Relaxed structures: Pnma Ir2Si(001) on I4/mmm Pt2Si(101)

4 cells of Ir2Si(001) on 6 of Pt2Si(101), with [010] along [010]; the film is strained by +1.7% and −1.0% in the plane and −0.1% along its normal. The learned potential PET-MAD placed the film on the substrate, for up to three pairs of terminations. DFT then relaxed up to 6 Å on each side of the interface, with the rest of the substrate held and the rest of the film rigid, and the same atoms of each slab alone.

The interface (64 Ir, 48 Pt and 56 Si atoms), relaxed in r2SCAN+rVV10:
168
Lattice="3.9379 0 0 0 21.4163 0 0 0 40.32" pbc="T T F"
Pt 1.966 1.586 6.805
Pt 3.935 5.156 6.805
Pt 1.966 8.725 6.805
Pt 3.935 12.294 6.805
Pt 1.966 15.864 6.805
Pt 3.935 19.433 6.805
Si 3.936 0.376 7.284
Si 1.967 3.946 7.284
Si 3.936 7.515 7.284
Si 1.967 11.084 7.284
Si 3.936 14.654 7.284
Si 1.967 18.223 7.284
Pt 3.936 2.788 8.245
Pt 1.967 6.358 8.245
Pt 3.936 9.927 8.245
Pt 1.967 13.497 8.245
Pt 3.936 17.066 8.245
Pt 1.967 20.635 8.245
Pt 3.937 0.417 9.821
Pt 1.968 3.987 9.821
Pt 3.937 7.556 9.821
Pt 1.968 11.126 9.821
Pt 3.937 14.695 9.821
Pt 1.968 18.265 9.821
Si 3.937 2.768 10.653
Si 1.968 6.337 10.653
Si 3.937 9.907 10.653
Si 1.968 13.476 10.653
Si 3.937 17.045 10.653
Si 1.968 20.615 10.653
Pt 1.969 1.553 11.458
Pt 0 5.122 11.458
Pt 1.969 8.691 11.458
Pt 0 12.261 11.458
Pt 1.969 15.83 11.458
Pt 0 19.4 11.458
Pt 0 2.639 13.1
Pt 1.969 6.208 13.1
Pt 0 9.778 13.1
Pt 1.969 13.347 13.1
Pt 0 16.916 13.1
Pt 1.969 20.486 13.1
Si 1.956 1.441 13.862
Si 1.976 8.574 13.913
Si 0.011 12.144 13.888
Si 1.97 15.717 13.911
Si 3.927 19.246 13.943
Si 0.007 4.989 13.965
Pt 3.907 0.181 14.647
Pt 0.014 7.412 14.71
Pt 1.99 10.924 14.702
Pt 0.009 14.489 14.707
Pt 1.983 3.803 14.798
Pt 1.946 18.061 14.81
Pt 1.888 1.296 16.195
Pt 0.059 12.182 16.284
Pt 1.985 15.588 16.289
Pt 0.047 5.202 16.351
Pt 2.006 8.549 16.368
Pt 3.872 19.324 16.378
Si 2.011 10.981 17.134
Si 3.828 0.277 17.168
Pt 3.829 2.76 17.23
Si 0.052 7.423 17.252
Si 0.079 14.454 17.346
Si 1.935 18.191 17.521
Pt 3.908 16.833 17.669
Pt 0.032 9.909 17.92
Pt 2.08 13.21 17.964
Pt 1.833 20.569 18.021
Si 1.906 3.742 18.133
Pt 2.019 6.212 18.154
Ir 0.2 7.9 19.646
Ir 0.355 18.75 19.594
Ir 0.164 13.394 19.745
Ir 0.347 2.503 19.823
Si 0.399 0.162 19.944
Si 0.185 16.31 19.95
Si 0.3 5.612 20.019
Si 0.234 11.046 19.998
Ir 2.297 4.313 20.43
Ir 2.198 9.644 20.567
Ir 2.149 15.036 20.572
Ir 2.369 20.402 20.654
Ir 2.285 17.659 21.247
Ir 2.206 6.932 21.333
Ir 2.177 12.284 21.32
Ir 2.274 1.593 21.391
Si 0.251 8.2 22.12
Si 0.242 13.588 22.128
Si 0.295 18.897 22.058
Si 0.285 2.845 22.169
Ir 0.253 5.254 22.378
Ir 0.231 10.591 22.369
Ir 0.281 16.01 22.379
Ir 0.295 21.323 22.416
Ir 2.223 8.875 23.44
Ir 2.227 14.243 23.441
Ir 2.257 19.565 23.415
Ir 2.241 3.533 23.459
Si 2.213 11.311 23.644
Si 2.245 16.688 23.643
Si 2.261 0.582 23.688
Si 2.233 5.955 23.651
Ir 0.28 1.863 24.439
Ir 0.263 7.207 24.425
Ir 0.255 12.56 24.413
Ir 0.279 17.921 24.424
Ir 0.268 4.518 25.165
Ir 0.268 9.872 25.165
Ir 0.268 15.226 25.165
Ir 0.268 20.581 25.165
Si 2.236 3.286 25.919
Si 2.236 8.64 25.919
Si 2.236 13.994 25.919
Si 2.236 19.348 25.919
Ir 2.235 0.864 26.137
Ir 2.235 6.218 26.137
Ir 2.235 11.572 26.137
Ir 2.235 16.926 26.137
Ir 0.267 2.574 27.254
Ir 0.267 7.928 27.254
Ir 0.267 13.282 27.254
Ir 0.267 18.636 27.254
Si 0.267 0.154 27.465
Si 0.267 5.508 27.465
Si 0.267 10.862 27.465
Si 0.267 16.216 27.465
Ir 2.235 4.277 28.224
Ir 2.235 9.631 28.224
Ir 2.235 14.985 28.224
Ir 2.235 20.339 28.224
Ir 2.237 1.579 28.942
Ir 2.237 6.933 28.942
Ir 2.237 12.287 28.942
Ir 2.237 17.642 28.942
Si 0.268 2.829 29.714
Si 0.268 8.183 29.714
Si 0.268 13.537 29.714
Si 0.268 18.892 29.714
Ir 0.269 5.263 29.961
Ir 0.269 10.617 29.961
Ir 0.269 15.971 29.961
Ir 0.269 21.325 29.961
Ir 2.237 3.512 30.978
Ir 2.237 8.866 30.978
Ir 2.237 14.22 30.978
Ir 2.237 19.574 30.978
Si 2.238 0.606 31.229
Si 2.238 5.96 31.229
Si 2.238 11.314 31.229
Si 2.238 16.668 31.229
Ir 0.268 1.877 32.062
Ir 0.268 7.231 32.062
Ir 0.268 12.585 32.062
Ir 0.268 17.939 32.062
Ir 0.27 4.459 32.804
Ir 0.27 9.813 32.804
Ir 0.27 15.167 32.804
Ir 0.27 20.521 32.804
Si 2.239 3.12 33.381
Si 2.239 8.475 33.381
Si 2.239 13.829 33.381
Si 2.239 19.183 33.381
Ir 2.237 0.707 33.559
Ir 2.237 6.062 33.559
Ir 2.237 11.416 33.559
Ir 2.237 16.77 33.559

The strained slab of Pnma Ir2Si(001) alone (64 Ir and 32 Si atoms), relaxed in r2SCAN+rVV10:
96
Lattice="3.9379 0 0 0 21.4163 0 0 0 26.88" pbc="T T F"
Ir 0.273 2.623 6.546
Ir 0.273 7.977 6.546
Ir 0.273 13.331 6.546
Ir 0.273 18.685 6.546
Si 0.273 0.216 6.698
Si 0.273 5.57 6.698
Si 0.273 10.924 6.698
Si 0.273 16.278 6.698
Ir 2.241 4.312 7.297
Ir 2.241 9.666 7.297
Ir 2.241 15.02 7.297
Ir 2.241 20.374 7.297
Ir 2.241 1.55 8.081
Ir 2.241 6.904 8.081
Ir 2.241 12.258 8.081
Ir 2.241 17.612 8.081
Si 0.272 2.81 8.875
Si 0.272 8.164 8.875
Si 0.272 13.518 8.875
Si 0.272 18.872 8.875
Ir 0.272 5.235 9.127
Ir 0.272 10.589 9.127
Ir 0.272 15.943 9.127
Ir 0.272 21.297 9.127
Ir 2.241 3.485 10.181
Ir 2.241 8.839 10.181
Ir 2.241 14.193 10.181
Ir 2.241 19.547 10.181
Si 2.241 0.561 10.404
Si 2.241 5.915 10.404
Si 2.241 11.269 10.404
Si 2.241 16.623 10.404
Ir 0.272 1.819 11.177
Ir 0.272 7.173 11.177
Ir 0.272 12.527 11.177
Ir 0.272 17.881 11.177
Ir 0.273 4.484 11.912
Ir 0.273 9.838 11.912
Ir 0.273 15.192 11.912
Ir 0.273 20.546 11.912
Si 2.241 3.251 12.666
Si 2.241 8.605 12.666
Si 2.241 13.96 12.666
Si 2.241 19.314 12.666
Ir 2.24 0.829 12.884
Ir 2.24 6.183 12.884
Ir 2.24 11.537 12.884
Ir 2.24 16.891 12.884
Ir 0.272 2.539 14.001
Ir 0.272 7.893 14.001
Ir 0.272 13.247 14.001
Ir 0.272 18.601 14.001
Si 0.272 0.119 14.212
Si 0.272 5.473 14.212
Si 0.272 10.827 14.212
Si 0.272 16.181 14.212
Ir 2.24 4.242 14.971
Ir 2.24 9.596 14.971
Ir 2.24 14.95 14.971
Ir 2.24 20.304 14.971
Ir 2.242 1.545 15.689
Ir 2.242 6.899 15.689
Ir 2.242 12.253 15.689
Ir 2.242 17.607 15.689
Si 0.273 2.795 16.461
Si 0.273 8.149 16.461
Si 0.273 13.503 16.461
Si 0.273 18.857 16.461
Ir 0.274 5.228 16.709
Ir 0.274 10.582 16.709
Ir 0.274 15.937 16.709
Ir 0.274 21.291 16.709
Ir 2.242 3.477 17.725
Ir 2.242 8.831 17.725
Ir 2.242 14.185 17.725
Ir 2.242 19.539 17.725
Si 2.243 0.571 17.977
Si 2.243 5.925 17.977
Si 2.243 11.279 17.977
Si 2.243 16.633 17.977
Ir 0.273 1.842 18.809
Ir 0.273 7.196 18.809
Ir 0.273 12.55 18.809
Ir 0.273 17.904 18.809
Ir 0.275 4.424 19.552
Ir 0.275 9.778 19.552
Ir 0.275 15.132 19.552
Ir 0.275 20.487 19.552
Si 2.244 3.086 20.128
Si 2.244 8.44 20.128
Si 2.244 13.794 20.128
Si 2.244 19.148 20.128
Ir 2.242 0.673 20.306
Ir 2.242 6.027 20.306
Ir 2.242 11.381 20.306
Ir 2.242 16.735 20.306
